Relaxed point defects in BaTbCuSeS2 (Pnma)

Each is one defect in a periodic cell, named by the atoms that it adds and removes. Nearby atoms may have rearranged, and its site needn't be the most stable one. Unless it was free, the lattice is the bulk crystal's, which may come from another functional.

Tb in place of one S atom (Ba12Cu12S23Se12Tb13, charge -1), relaxed in r2SCAN:
72
Lattice="10.3356 0 0 0 12.1982 0 0 0 13.7048" pbc="T T T"
Ba 7.977 1.016 0.115
Ba 7.86 5.088 0.113
Ba 7.855 9.145 0.108
Se 4.358 1.019 1.453
Se 4.429 5.079 1.505
Se 4.435 9.156 1.501
S 0.524 1.015 1.699
S 0.518 5.124 1.718
S 0.524 9.106 1.716
S 7.681 3.05 2.546
S 7.683 11.181 2.547
S 7.687 7.117 2.553
Cu 2.442 1.009 3.002
Cu 2.472 5.099 3.006
Cu 2.481 9.133 3.003
Tb 10.25 3.041 3.446
Tb 5.089 3.056 3.398
Tb 5.097 7.116 3.401
Tb 5.09 11.175 3.397
Tb 10.251 11.187 3.449
Tb 10.249 7.117 3.475
Cu 7.647 1.012 3.843
Cu 7.649 5.087 3.845
Cu 7.655 9.148 3.851
S 2.515 3.044 4.277
S 2.522 7.118 4.29
S 2.517 11.182 4.278
S 5.737 1.016 5.158
S 5.74 5.083 5.165
S 5.741 9.151 5.163
Se 9.608 1.016 5.351
Se 9.598 5.083 5.36
Se 9.6 9.147 5.362
Ba 2.703 1.012 6.73
Ba 2.706 5.08 6.72
Ba 2.709 9.149 6.726
Ba 7.622 3.053 6.976
Ba 7.551 7.118 7.003
Ba 7.622 11.176 6.976
Se 0.806 3.045 8.449
S 4.599 3.134 8.367
Se 0.669 7.112 8.352
S 4.602 11.102 8.368
S 4.552 7.116 8.498
Se 0.812 11.185 8.455
S 8.025 1.016 9.351
S 7.786 5.08 9.418
S 7.785 9.156 9.418
Tb 5.387 1.02 9.854
Cu 2.632 7.109 9.858
Cu 2.839 2.749 10.11
Cu 2.841 11.489 10.118
Tb 0.066 5.08 10.269
Tb 5.171 5.064 10.255
Tb 0.065 9.145 10.267
Tb 5.167 9.167 10.255
Tb 0.408 1.017 10.415
Cu 7.865 3.014 10.616
Cu 7.861 11.223 10.616
Cu 7.826 7.115 10.702
S 2.622 5.131 11.137
S 2.62 9.095 11.137
S 9.706 11.162 12.047
Se 5.892 2.984 12.117
S 9.708 3.068 12.051
S 9.721 7.115 12.058
Se 5.892 11.25 12.121
Se 5.847 7.117 12.161
Tb 3.797 1.02 12.264
Ba 2.42 7.115 13.547
Ba 2.116 3.23 13.66
Ba 2.112 10.996 13.657

Tb in place of one S atom (Ba12Cu12S23Se12Tb13, charge +2, atomic moments summing to 0.6 μB), loosely relaxed in r2SCAN:
72
Lattice="10.3356 0 0 0 12.1982 0 0 0 13.7048" pbc="T T T"
Ba 7.777 1.02 0.187
Ba 7.778 5.081 0.186
Ba 7.823 9.15 0.29
S 0.692 9.149 1.544
S 0.687 1.006 1.565
Se 4.562 1.009 1.592
S 0.686 5.094 1.565
Se 4.561 5.09 1.591
Se 4.585 9.148 1.598
S 7.764 3.049 2.646
S 7.745 7.074 2.656
S 7.747 11.225 2.658
Cu 2.56 1.019 2.988
Cu 2.558 5.081 2.986
Cu 2.57 9.149 2.975
Tb 0.083 3.049 3.251
Tb 0.051 7.171 3.304
Tb 0.054 11.125 3.304
Tb 5.163 3.049 3.467
Tb 5.176 7.125 3.497
Tb 5.175 11.167 3.492
Cu 7.73 1.06 3.946
Cu 7.727 5.037 3.945
Cu 7.713 9.148 3.901
S 2.583 3.05 4.281
S 2.598 7.139 4.257
S 2.6 11.159 4.258
Se 9.852 0.903 5.17
Se 9.846 5.196 5.17
S 5.817 9.149 5.262
Se 9.729 9.15 5.269
S 5.855 1.165 5.425
S 5.852 4.948 5.417
Ba 2.525 0.935 6.668
Ba 2.521 5.163 6.662
Ba 2.577 9.149 6.725
Ba 8.738 3.048 6.905
Ba 7.685 7.115 6.97
Ba 7.681 11.185 6.969
Tb 5.685 3.06 7.55
Se 0.501 7.102 8.409
Se 0.5 11.192 8.408
S 4.416 7.072 8.521
S 4.415 11.223 8.521
Se 0.935 3.048 8.575
S 7.437 1.24 9.146
S 7.434 4.855 9.139
Cu 3.324 3.06 9.309
S 7.637 9.149 9.374
Cu 2.505 7.12 9.852
Cu 2.503 11.177 9.853
Tb 5.027 9.149 10.216
Tb 10.207 1.001 10.33
Tb 10.21 5.095 10.33
Tb 10.244 9.149 10.305
Tb 5.05 0.911 10.463
Tb 5.055 5.19 10.464
Cu 7.597 3.049 10.616
Cu 7.68 7.478 10.897
Cu 7.678 10.822 10.897
S 2.454 0.964 11.134
S 2.458 5.13 11.13
S 2.475 9.146 11.133
S 9.495 3.048 11.992
S 9.567 7.098 12.067
S 9.566 11.197 12.068
Se 5.742 3.05 12.236
Se 5.749 7.185 12.249
Se 5.747 11.115 12.249
Ba 2.524 3.047 13.515
Ba 2.524 7.124 13.566
Ba 2.526 11.168 13.564

Tb in place of one S atom (Ba12Cu12S23Se12Tb13, charge +4, atomic moments summing to 0.5 μB), loosely relaxed in r2SCAN:
72
Lattice="10.3356 0 0 0 12.1982 0 0 0 13.7048" pbc="T T T"
Ba 7.839 1.013 0.137
Ba 7.842 5.088 0.137
Ba 7.82 9.15 0.208
Se 4.542 0.966 1.509
Se 4.54 5.135 1.51
Se 4.555 9.148 1.545
S 0.685 9.15 1.615
S 0.751 1.04 1.686
S 0.751 5.062 1.686
S 7.886 3.049 2.559
S 7.774 7.093 2.612
S 7.774 11.206 2.613
Cu 2.635 0.985 3.039
Cu 2.634 5.115 3.041
Cu 2.576 9.149 2.982
Tb 5.291 3.05 3.106
Tb 0.128 3.049 3.386
Tb 0.053 7.158 3.37
Tb 5.198 7.179 3.44
Tb 0.053 11.14 3.371
Tb 5.197 11.118 3.439
Cu 7.78 1.042 3.803
Cu 7.781 5.058 3.801
Cu 7.75 9.149 3.904
S 2.633 7.133 4.285
S 2.633 11.165 4.283
S 2.826 3.05 4.51
S 5.838 9.149 5.234
Se 9.733 0.98 5.256
S 5.943 1.133 5.26
S 5.946 4.969 5.258
Se 9.732 5.121 5.257
Se 9.739 9.151 5.318
Tb 4.724 3.053 6.404
Ba 2.689 9.149 6.727
Ba 2.185 0.721 6.779
Ba 2.182 5.374 6.778
Ba 7.688 7.147 7.033
Ba 7.686 11.153 7.033
Ba 8.261 3.05 7.08
Se 0.75 3.048 8.45
S 4.454 7.04 8.468
Se 0.494 7.193 8.495
Se 0.493 11.101 8.494
S 4.453 11.254 8.469
S 7.688 1.025 9.424
S 7.688 5.075 9.425
S 7.69 9.149 9.477
Cu 2.569 7.146 9.832
Cu 2.567 11.15 9.832
Cu 2.528 3.049 10.029
Tb 5.095 9.149 10.215
Tb 5.166 0.898 10.387
Tb 10.252 0.983 10.393
Tb 10.252 5.116 10.394
Tb 5.167 5.201 10.389
Tb 10.243 9.149 10.429
Cu 7.732 3.051 10.712
Cu 7.742 7.102 10.755
Cu 7.742 11.194 10.755
S 2.559 1.022 11.085
S 2.559 5.076 11.085
S 2.537 9.148 11.123
Se 5.751 3.048 12.144
S 9.643 3.048 12.082
S 9.629 7.095 12.138
S 9.629 11.201 12.137
Se 5.761 7.159 12.198
Se 5.761 11.139 12.197
Ba 2.476 3.048 13.536
Ba 2.473 7.126 13.541
Ba 2.476 11.169 13.54

Tb in place of one Se atom (Ba12Cu12S24Se11Tb13, charge +1, atomic moments summing to 1.2 μB), relaxed in r2SCAN:
72
Lattice="10.3356 0 0 0 12.1982 0 0 0 13.7048" pbc="T T T"
Ba 7.932 1.015 0.174
Ba 7.93 5.08 0.177
Ba 7.911 9.142 0.254
Se 4.483 0.996 1.464
Se 4.481 5.103 1.466
Se 4.49 9.151 1.452
S 0.617 1.008 1.695
S 0.616 5.09 1.695
S 0.599 9.144 1.712
S 7.74 3.048 2.628
S 7.762 7.084 2.647
S 7.765 11.214 2.646
Cu 2.54 1.012 2.994
Cu 2.537 5.084 2.994
Cu 2.54 9.145 2.985
Tb 5.091 3.049 3.296
Tb 0.011 3.048 3.412
Tb 5.132 7.167 3.373
Tb 5.139 11.139 3.377
Tb 0.004 7.124 3.467
Tb 0.008 11.177 3.471
Cu 7.672 1.048 3.911
Cu 7.665 5.05 3.896
Cu 7.719 9.155 3.901
S 2.579 3.051 4.289
S 2.575 7.136 4.278
S 2.58 11.163 4.275
S 5.681 0.946 5.105
S 5.674 5.159 5.094
S 5.786 9.151 5.183
Se 9.682 9.147 5.379
Se 9.656 1.115 5.468
Se 9.638 4.971 5.468
Ba 2.76 0.964 6.707
Ba 2.777 5.152 6.702
Ba 2.753 9.151 6.748
Ba 6.762 3.063 6.861
Ba 7.618 7.11 6.98
Ba 7.628 11.196 6.989
Tb 9.818 3.072 7.72
Se 0.739 7.069 8.407
Se 0.744 11.211 8.41
S 4.648 7.105 8.504
S 4.653 11.195 8.507
S 4.306 3.052 8.599
S 8.021 1.264 9.151
S 7.996 4.888 9.19
Cu 1.966 3.078 9.261
S 7.858 9.139 9.37
Cu 2.728 7.11 9.855
Cu 2.733 11.187 9.857
Tb 5.27 1.02 10.267
Tb 5.28 5.079 10.266
Tb 0.124 9.144 10.271
Tb 5.263 9.144 10.265
Tb 0.13 0.958 10.456
Tb 0.119 5.15 10.488
Cu 7.972 3.057 10.649
Cu 7.906 7.383 10.835
Cu 7.905 10.82 10.889
S 2.712 0.968 11.145
S 2.705 5.116 11.13
S 2.693 9.144 11.13
Se 5.984 3.046 12.121
S 9.755 7.169 12.134
S 9.769 11.146 12.12
S 9.762 3.045 12.151
Se 5.941 7.089 12.162
Se 5.939 11.201 12.165
Ba 2.472 3.048 13.515
Ba 2.441 7.126 13.558
Ba 2.438 11.163 13.561

Tb in place of one Se atom (Ba12Cu12S24Se11Tb13, charge +3), relaxed in r2SCAN:
72
Lattice="10.3356 0 0 0 12.1982 0 0 0 13.7048" pbc="T T T"
Ba 7.91 1.017 0.219
Ba 7.905 5.077 0.221
Ba 7.885 9.145 0.32
Se 4.483 0.993 1.47
Se 4.482 5.101 1.471
Se 4.497 9.147 1.452
S 0.609 1.008 1.713
S 0.608 5.092 1.712
S 0.599 9.148 1.728
S 7.736 3.047 2.666
S 7.772 7.076 2.688
S 7.772 11.221 2.688
Cu 2.537 1.013 3.001
Cu 2.535 5.082 3
Cu 2.547 9.149 2.985
Tb 5.077 3.047 3.282
Tb 0.014 3.048 3.412
Tb 5.136 7.171 3.372
Tb 5.137 11.125 3.374
Tb 0.014 7.131 3.48
Tb 0.016 11.161 3.477
Cu 7.664 1.052 3.939
Cu 7.665 5.046 3.937
Cu 7.734 9.151 3.945
S 2.572 3.048 4.321
S 2.581 7.135 4.281
S 2.582 11.159 4.282
S 5.662 0.933 5.1
S 5.663 5.164 5.098
S 5.779 9.148 5.19
Se 9.704 9.15 5.406
Se 9.644 1.167 5.53
Se 9.646 4.945 5.526
Ba 2.832 0.92 6.681
Ba 2.835 5.176 6.678
Ba 2.773 9.144 6.736
Ba 6.719 3.049 6.817
Ba 7.613 7.115 6.973
Ba 7.619 11.188 6.975
Tb 9.803 3.058 7.722
Se 0.741 7.029 8.419
Se 0.743 11.253 8.419
S 4.659 7.094 8.517
S 4.662 11.199 8.518
S 4.283 3.047 8.592
S 8.07 1.285 9.124
S 8.051 4.835 9.141
Cu 1.98 3.064 9.3
S 7.869 9.148 9.375
Cu 2.731 7.103 9.854
Cu 2.736 11.187 9.853
Tb 5.259 1.016 10.282
Tb 5.261 5.077 10.283
Tb 0.144 9.145 10.253
Tb 5.261 9.145 10.274
Tb 0.108 0.896 10.521
Tb 0.099 5.203 10.53
Cu 7.988 3.051 10.644
Cu 7.904 7.485 10.907
Cu 7.907 10.775 10.94
S 2.696 0.994 11.123
S 2.691 5.091 11.117
S 2.694 9.144 11.126
Se 6.006 3.045 12.112
S 9.791 3.045 12.118
S 9.769 7.182 12.146
S 9.778 11.113 12.146
Se 5.941 7.081 12.17
Se 5.94 11.21 12.173
Ba 2.476 3.045 13.541
Ba 2.461 7.127 13.576
Ba 2.46 11.161 13.575

Tb in place of one Se atom (Ba12Cu12S24Se11Tb13, charge +5), relaxed in r2SCAN:
72
Lattice="10.3356 0 0 0 12.1982 0 0 0 13.7048" pbc="T T T"
Ba 7.819 1.008 0.18
Ba 7.816 5.091 0.18
Ba 7.844 9.148 0.243
Se 4.504 9.144 1.503
Se 4.429 1.032 1.58
Se 4.427 5.061 1.582
S 0.626 0.987 1.658
S 0.625 5.111 1.66
S 0.624 9.144 1.662
S 7.654 3.05 2.589
S 7.751 7.091 2.647
S 7.753 11.202 2.644
Cu 2.483 0.972 3.05
Cu 2.481 5.124 3.049
Cu 2.544 9.145 2.976
Tb 10.248 3.047 3.14
Tb 5.075 3.047 3.419
Tb 0.002 7.182 3.409
Tb 5.142 7.163 3.414
Tb 0.004 11.106 3.405
Tb 5.143 11.129 3.411
Cu 7.653 1.043 3.805
Cu 7.655 5.054 3.813
Cu 7.683 9.145 3.943
S 2.555 7.14 4.288
S 2.558 11.153 4.287
S 2.366 3.044 4.568
S 5.801 0.994 5.161
S 5.799 5.099 5.164
S 5.753 9.147 5.229
Se 9.579 1.094 5.38
Se 9.583 5 5.39
Se 9.682 9.149 5.366
Tb 0.569 3.041 6.528
Ba 3.206 0.707 6.716
Ba 3.201 5.391 6.719
Ba 2.649 9.143 6.733
Ba 7.135 3.048 7.036
Ba 7.613 7.154 7.029
Ba 7.613 11.142 7.029
Se 0.714 6.912 8.365
Se 0.717 11.385 8.363
S 4.355 3.048 8.495
S 4.657 7.176 8.591
S 4.656 11.122 8.591
S 7.835 1.039 9.417
S 7.832 5.063 9.418
S 7.8 9.148 9.461
Cu 2.668 7.146 9.827
Cu 2.669 11.152 9.829
Cu 2.816 3.048 10.121
Tb 0.046 9.149 10.222
Tb 5.252 0.967 10.354
Tb 5.252 5.13 10.353
Tb 5.23 9.148 10.368
Tb 10.292 0.856 10.538
Tb 10.292 5.243 10.538
Cu 7.849 3.049 10.706
Cu 7.81 7.119 10.755
Cu 7.809 11.173 10.752
S 2.588 1.023 11.086
S 2.586 5.075 11.086
S 2.6 9.148 11.099
S 9.748 3.048 12.054
S 9.706 7.205 12.111
S 9.705 11.091 12.109
Se 5.851 3.05 12.178
Se 5.857 7.1 12.242
Se 5.859 11.197 12.24
Ba 2.493 3.047 13.568
Ba 2.498 7.129 13.559
Ba 2.497 11.162 13.56

Tb in place of one Se atom (Ba12Cu12S24Se11Tb13, charge +2, atomic moments summing to 0.6 μB), relaxed in r2SCAN:
72
Lattice="10.3356 0 0 0 12.1982 0 0 0 13.7048" pbc="T T T"
Ba 7.912 1.013 0.205
Ba 7.908 5.081 0.207
Ba 7.892 9.147 0.299
Se 4.491 0.99 1.474
Se 4.491 5.101 1.474
Se 4.496 9.144 1.463
S 0.614 1.002 1.704
S 0.613 5.097 1.702
S 0.6 9.148 1.722
S 7.741 3.045 2.646
S 7.766 7.081 2.672
S 7.767 11.214 2.673
Cu 2.539 1.008 2.997
Cu 2.539 5.085 2.995
Cu 2.544 9.146 2.99
Tb 5.092 3.046 3.303
Tb 0.018 3.048 3.406
Tb 5.136 7.161 3.388
Tb 5.136 11.132 3.388
Tb 0.011 7.126 3.478
Tb 0.013 11.167 3.478
Cu 7.661 1.048 3.928
Cu 7.663 5.045 3.922
Cu 7.728 9.15 3.938
S 2.58 3.048 4.292
S 2.578 7.134 4.286
S 2.579 11.16 4.287
S 5.671 0.939 5.114
S 5.675 5.152 5.112
S 5.781 9.145 5.194
Se 9.697 9.149 5.402
Se 9.649 1.136 5.483
Se 9.648 4.971 5.478
Ba 2.797 0.956 6.694
Ba 2.797 5.143 6.687
Ba 2.774 9.147 6.743
Ba 6.746 3.046 6.868
Ba 7.619 7.112 6.989
Ba 7.623 11.187 6.991
Tb 9.84 3.058 7.672
Se 0.733 7.033 8.424
Se 0.738 11.259 8.426
S 4.656 7.095 8.517
S 4.66 11.197 8.517
S 4.3 3.045 8.613
S 8.05 1.259 9.155
S 8.032 4.852 9.165
Cu 1.98 3.086 9.314
S 7.866 9.15 9.378
Cu 2.729 7.103 9.854
Cu 2.734 11.189 9.855
Tb 5.278 1.015 10.277
Tb 5.275 5.076 10.277
Tb 0.136 9.149 10.267
Tb 5.262 9.146 10.27
Tb 0.114 0.959 10.512
Tb 0.097 5.148 10.513
Cu 7.98 3.048 10.652
Cu 7.905 7.475 10.901
Cu 7.906 10.81 10.916
S 2.707 0.978 11.143
S 2.697 5.097 11.12
S 2.694 9.142 11.13
Se 5.993 3.046 12.119
S 9.769 7.17 12.143
S 9.774 11.126 12.138
S 9.759 3.047 12.173
Se 5.936 7.091 12.172
Se 5.937 11.2 12.175
Ba 2.486 3.043 13.535
Ba 2.459 7.123 13.569
Ba 2.454 11.159 13.571

Tb in place of one Se atom (Ba12Cu12S24Se11Tb13, charge +4, atomic moments summing to 0.5 μB), loosely relaxed in r2SCAN:
72
Lattice="10.3356 0 0 0 12.1982 0 0 0 13.7048" pbc="T T T"
Ba 7.871 1.008 0.161
Ba 7.866 5.09 0.162
Ba 7.894 9.147 0.204
Se 4.487 9.146 1.503
Se 4.412 1.038 1.585
Se 4.413 5.056 1.586
S 0.628 0.997 1.678
S 0.627 5.102 1.678
S 0.621 9.146 1.67
S 7.65 3.049 2.591
S 7.744 7.095 2.631
S 7.745 11.2 2.63
Cu 2.537 9.146 2.987
Cu 2.481 0.971 3.076
Cu 2.48 5.129 3.072
Tb 10.246 3.048 3.182
Tb 5.06 3.047 3.432
Tb 5.13 7.159 3.412
Tb 10.329 7.179 3.421
Tb 5.13 11.134 3.411
Tb 10.331 11.113 3.419
Cu 7.636 1.037 3.81
Cu 7.638 5.06 3.813
Cu 7.676 9.146 3.927
S 2.55 7.135 4.313
S 2.551 11.158 4.312
S 2.362 3.047 4.607
S 5.78 0.99 5.171
S 5.781 5.104 5.171
S 5.753 9.147 5.224
Se 9.564 1.08 5.392
Se 9.568 5.019 5.393
Se 9.666 9.149 5.364
Tb 0.524 3.047 6.606
Ba 2.685 9.144 6.749
Ba 3.174 0.739 6.781
Ba 3.174 5.356 6.782
Ba 7.147 3.049 7.039
Ba 7.608 7.154 7.042
Ba 7.609 11.142 7.043
Se 0.722 6.986 8.356
Se 0.723 11.303 8.355
S 4.438 3.048 8.536
S 4.664 7.173 8.605
S 4.664 11.123 8.605
S 7.821 1.041 9.407
S 7.818 5.057 9.408
S 7.808 9.147 9.474
Cu 2.675 7.142 9.839
Cu 2.676 11.153 9.84
Cu 2.617 3.048 9.893
Tb 0.06 9.148 10.238
Tb 10.33 0.928 10.428
Tb 5.246 0.992 10.368
Tb 5.246 5.104 10.368
Tb 10.328 5.169 10.431
Tb 5.244 9.147 10.384
Cu 7.85 3.049 10.707
Cu 7.83 7.095 10.748
Cu 7.83 11.199 10.747
S 2.604 1.044 11.064
S 2.602 5.053 11.064
S 2.617 9.147 11.122
S 9.745 3.046 12.057
S 9.744 7.146 12.072
S 9.744 11.148 12.071
Se 5.872 3.048 12.209
Se 5.879 7.095 12.25
Se 5.881 11.201 12.249
Ba 2.49 3.047 13.528
Ba 2.482 7.116 13.539
Ba 2.48 11.175 13.539

Tb in place of one Ba atom (Ba11Cu12S24Se12Tb13, charge +1), loosely relaxed in r2SCAN:
72
Lattice="10.3356 0 0 0 12.1982 0 0 0 13.7048" pbc="T T T"
Ba 7.889 1.016 0.117
Ba 7.886 5.083 0.12
Ba 7.882 9.151 0.119
Se 4.423 1.017 1.581
Se 4.444 5.047 1.571
Se 4.442 9.181 1.571
S 0.616 1.019 1.67
S 0.618 5.082 1.665
S 0.62 9.15 1.664
S 7.697 3.045 2.56
S 7.71 7.116 2.556
S 7.694 11.187 2.562
Cu 2.49 5.135 3.01
Cu 2.49 9.093 3.013
Cu 2.489 1.019 3.091
Tb 10.278 3.09 3.374
Tb 5.123 7.115 3.436
Tb 10.276 11.142 3.371
Tb 5.114 3.029 3.487
Tb 10.28 7.115 3.458
Tb 5.112 11.203 3.488
Cu 7.603 1.014 3.778
Cu 7.672 5.09 3.855
Cu 7.661 9.145 3.859
S 2.54 7.111 4.33
S 2.493 2.932 4.48
S 2.49 11.299 4.47
S 5.799 1.016 5.211
S 5.771 5.088 5.202
S 5.764 9.142 5.204
Se 9.602 1.018 5.32
Se 9.629 5.066 5.327
Se 9.624 9.168 5.325
Tb 1.842 1.015 6.421
Ba 2.808 5.061 6.759
Ba 2.808 9.167 6.757
Ba 7.548 3.056 7.004
Ba 7.623 7.117 6.996
Ba 7.546 11.179 7.004
Se 0.741 2.97 8.273
Se 0.71 7.115 8.347
Se 0.746 11.257 8.276
S 4.579 3.044 8.492
S 4.588 7.117 8.525
S 4.575 11.189 8.494
S 7.803 1.017 9.412
S 7.798 5.083 9.418
S 7.796 9.15 9.413
Cu 2.677 3.003 9.804
Cu 2.664 7.116 9.844
Cu 2.677 11.236 9.815
Tb 5.194 1.017 10.224
Tb 0.039 1.017 10.295
Tb 0.043 5.092 10.254
Tb 5.209 5.06 10.277
Tb 0.042 9.14 10.253
Tb 5.209 9.172 10.276
Cu 7.842 3.049 10.708
Cu 7.825 7.114 10.708
Cu 7.831 11.186 10.705
S 2.62 1.022 11.134
S 2.612 5.063 11.103
S 2.611 9.173 11.107
S 9.758 3.054 12.023
S 9.756 7.115 12.014
S 9.752 11.173 12.02
Se 5.867 3.037 12.184
Se 5.857 7.117 12.192
Se 5.862 11.196 12.185
Ba 2.467 3.047 13.546
Ba 2.48 7.113 13.534
Ba 2.467 11.185 13.545

Tb in place of one Cu atom (Ba12Cu11S24Se12Tb13, charge +2), loosely relaxed in r2SCAN:
72
Lattice="10.3356 0 0 0 12.1982 0 0 0 13.7048" pbc="T T T"
Ba 2.446 3.047 0.064
Ba 7.853 1.027 0.164
Ba 7.853 5.076 0.162
Ba 7.878 9.149 0.191
Se 4.515 1.013 1.515
Se 4.515 5.082 1.515
Se 4.529 9.147 1.53
S 0.608 1.015 1.657
S 0.609 5.083 1.656
S 0.602 9.149 1.669
S 7.744 3.05 2.57
S 7.745 7.107 2.574
S 7.745 11.189 2.574
Cu 2.534 1.003 2.982
Cu 2.534 5.094 2.982
Cu 2.536 9.148 2.977
Tb 5.168 3.048 3.429
Tb 10.308 3.049 3.444
Tb 5.17 7.118 3.425
Tb 10.312 7.116 3.434
Tb 5.169 11.177 3.424
Tb 10.313 11.179 3.434
Cu 7.702 1.011 3.859
Cu 7.702 5.087 3.859
Cu 7.704 9.149 3.867
S 2.578 7.125 4.243
S 2.578 11.17 4.243
S 2.577 3.048 4.253
S 5.788 1.014 5.196
S 5.788 5.081 5.197
S 5.787 9.148 5.191
Se 9.676 1.011 5.335
Se 9.676 5.087 5.335
Se 9.678 9.149 5.328
Ba 2.706 0.963 6.581
Ba 2.706 5.131 6.581
Ba 2.7 9.147 6.662
Ba 7.641 3.05 6.913
Ba 7.628 7.14 6.94
Ba 7.629 11.157 6.939
Se 0.609 3.048 8.342
S 4.61 3.049 8.441
Se 0.671 7.117 8.354
Se 0.671 11.178 8.354
S 4.543 7.128 8.473
S 4.543 11.169 8.473
S 7.772 1.002 9.375
S 7.771 5.097 9.377
S 7.762 9.148 9.406
Cu 2.637 7.206 9.801
Cu 2.637 11.087 9.801
Tb 2.636 3.047 10.033
Tb 5.306 0.848 10.288
Tb 10.24 0.863 10.31
Tb 10.239 5.236 10.312
Tb 5.308 5.252 10.29
Tb 0.022 9.148 10.259
Tb 5.175 9.148 10.25
Cu 7.815 3.049 10.708
Cu 7.794 7.137 10.718
Cu 7.794 11.161 10.717
S 2.596 9.147 11.145
S 2.594 0.803 11.211
S 2.596 5.294 11.211
S 9.784 3.047 11.96
Se 5.757 3.049 12.062
S 9.685 7.145 12.069
S 9.684 11.151 12.068
Se 5.849 7.147 12.196
Se 5.849 11.153 12.194
Ba 2.457 7.173 13.667
Ba 2.457 11.12 13.665

Cu in place of one S atom (Ba12Cu13S23Se12Tb12, charge +1), loosely relaxed in r2SCAN:
72
Lattice="10.3356 0 0 0 12.1982 0 0 0 13.7048" pbc="T T T"
Ba 7.86 9.159 0.149
Ba 7.858 1.014 0.162
Ba 7.859 5.07 0.152
Se 4.498 1.013 1.515
Se 4.503 5.074 1.514
Se 4.506 9.149 1.515
S 0.625 5.074 1.645
S 0.625 9.155 1.644
S 0.626 1.013 1.65
S 7.743 3.047 2.569
S 7.743 7.115 2.56
S 7.742 11.175 2.57
Cu 2.533 1.008 2.997
Cu 2.533 5.08 2.989
Cu 2.534 9.152 2.982
Tb 5.156 3.046 3.426
Tb 10.322 3.044 3.429
Tb 5.16 7.112 3.42
Tb 10.321 7.114 3.418
Tb 5.155 11.178 3.424
Tb 10.321 11.18 3.428
Cu 7.702 1.008 3.855
Cu 7.703 5.089 3.853
Cu 7.7 9.138 3.859
S 2.575 3.044 4.28
S 2.576 7.114 4.262
S 2.574 11.179 4.279
S 5.793 1.011 5.197
S 5.791 5.083 5.192
S 5.786 9.142 5.192
Se 9.667 1.013 5.334
Se 9.675 5.084 5.326
Se 9.674 9.144 5.327
Ba 2.704 1.015 6.704
Ba 2.7 5.09 6.671
Ba 2.7 9.13 6.674
Ba 7.631 3.076 6.929
Ba 7.63 11.149 6.933
Ba 7.634 7.118 6.978
Se 0.686 3.033 8.395
Se 0.67 7.111 8.384
Se 0.693 11.198 8.4
S 4.541 3.04 8.505
S 4.536 7.112 8.502
S 4.542 11.191 8.505
S 7.764 1.018 9.361
S 7.765 5.071 9.411
S 7.766 9.158 9.412
Cu 2.648 3.247 9.764
Cu 2.654 11.002 9.776
Cu 2.635 7.108 9.852
Tb 5.298 1.016 10.231
Tb 10.224 1.017 10.261
Tb 0.008 5.089 10.287
Tb 5.191 5.094 10.272
Tb 0.008 9.138 10.285
Tb 5.189 9.134 10.272
Cu 7.791 3.061 10.722
Cu 7.803 7.109 10.703
Cu 7.792 11.177 10.717
Cu 2.59 1.028 10.882
S 2.596 9.139 11.148
S 2.597 5.09 11.153
S 9.703 3.028 12.04
S 9.706 11.203 12.038
S 9.7 7.113 12.054
Se 5.81 3.023 12.16
Se 5.843 7.111 12.178
Se 5.812 11.205 12.159
Ba 2.459 3.04 13.605
Ba 2.464 7.118 13.586
Ba 2.458 11.181 13.595

Cu in place of one Se atom (Ba12Cu13S24Se11Tb12, charge +1), loosely relaxed in r2SCAN:
72
Lattice="10.3356 0 0 0 12.1982 0 0 0 13.7048" pbc="T T T"
Ba 7.843 1.021 0.161
Ba 7.84 5.078 0.162
Ba 7.842 9.144 0.161
Se 4.507 1.012 1.517
Se 4.509 5.081 1.517
Se 4.513 9.146 1.508
S 0.631 1.014 1.661
S 0.633 5.082 1.659
S 0.63 9.146 1.661
S 7.757 3.049 2.592
S 7.762 7.102 2.595
S 7.761 11.19 2.59
Cu 2.541 1.012 2.997
Cu 2.543 5.084 2.995
Cu 2.545 9.147 2.983
Tb 0.008 3.048 3.429
Tb 5.155 3.048 3.405
Tb 0.006 7.107 3.437
Tb 5.167 7.123 3.419
Tb 0.005 11.184 3.439
Tb 5.166 11.17 3.418
Cu 7.725 1.016 3.882
Cu 7.73 5.079 3.892
Cu 7.715 9.147 3.872
S 2.588 3.048 4.299
S 2.592 7.121 4.28
S 2.59 11.172 4.28
S 5.788 1.006 5.185
S 5.788 5.088 5.188
S 5.796 9.146 5.194
Se 9.688 9.145 5.336
Se 9.694 1.056 5.387
Se 9.701 5.039 5.395
Ba 2.779 0.982 6.684
Ba 2.773 5.111 6.684
Ba 2.694 9.148 6.716
Ba 7.491 3.048 6.945
Ba 7.641 7.128 6.982
Ba 7.642 11.169 6.979
Cu 0.579 3.052 8.316
Se 0.667 7.066 8.382
Se 0.668 11.227 8.382
S 4.471 3.049 8.494
S 4.546 7.117 8.5
S 4.548 11.179 8.501
S 7.792 1.029 9.385
S 7.789 5.071 9.385
S 7.765 9.15 9.415
Cu 2.537 3.051 9.794
Cu 2.637 7.11 9.845
Cu 2.638 11.183 9.844
Tb 5.19 1.01 10.265
Tb 5.188 5.085 10.264
Tb 0.02 9.147 10.251
Tb 5.179 9.147 10.266
Tb 10.318 0.955 10.376
Tb 10.315 5.143 10.38
Cu 7.844 3.044 10.668
Cu 7.797 7.1 10.704
Cu 7.799 11.197 10.703
S 2.584 1.046 11.091
S 2.582 5.047 11.09
S 2.59 9.147 11.134
Se 5.853 3.048 12.142
S 9.708 3.047 12.06
S 9.697 7.13 12.061
S 9.7 11.166 12.062
Se 5.831 7.106 12.166
Se 5.835 11.19 12.165
Ba 2.472 3.047 13.57
Ba 2.478 7.108 13.563
Ba 2.472 11.183 13.561
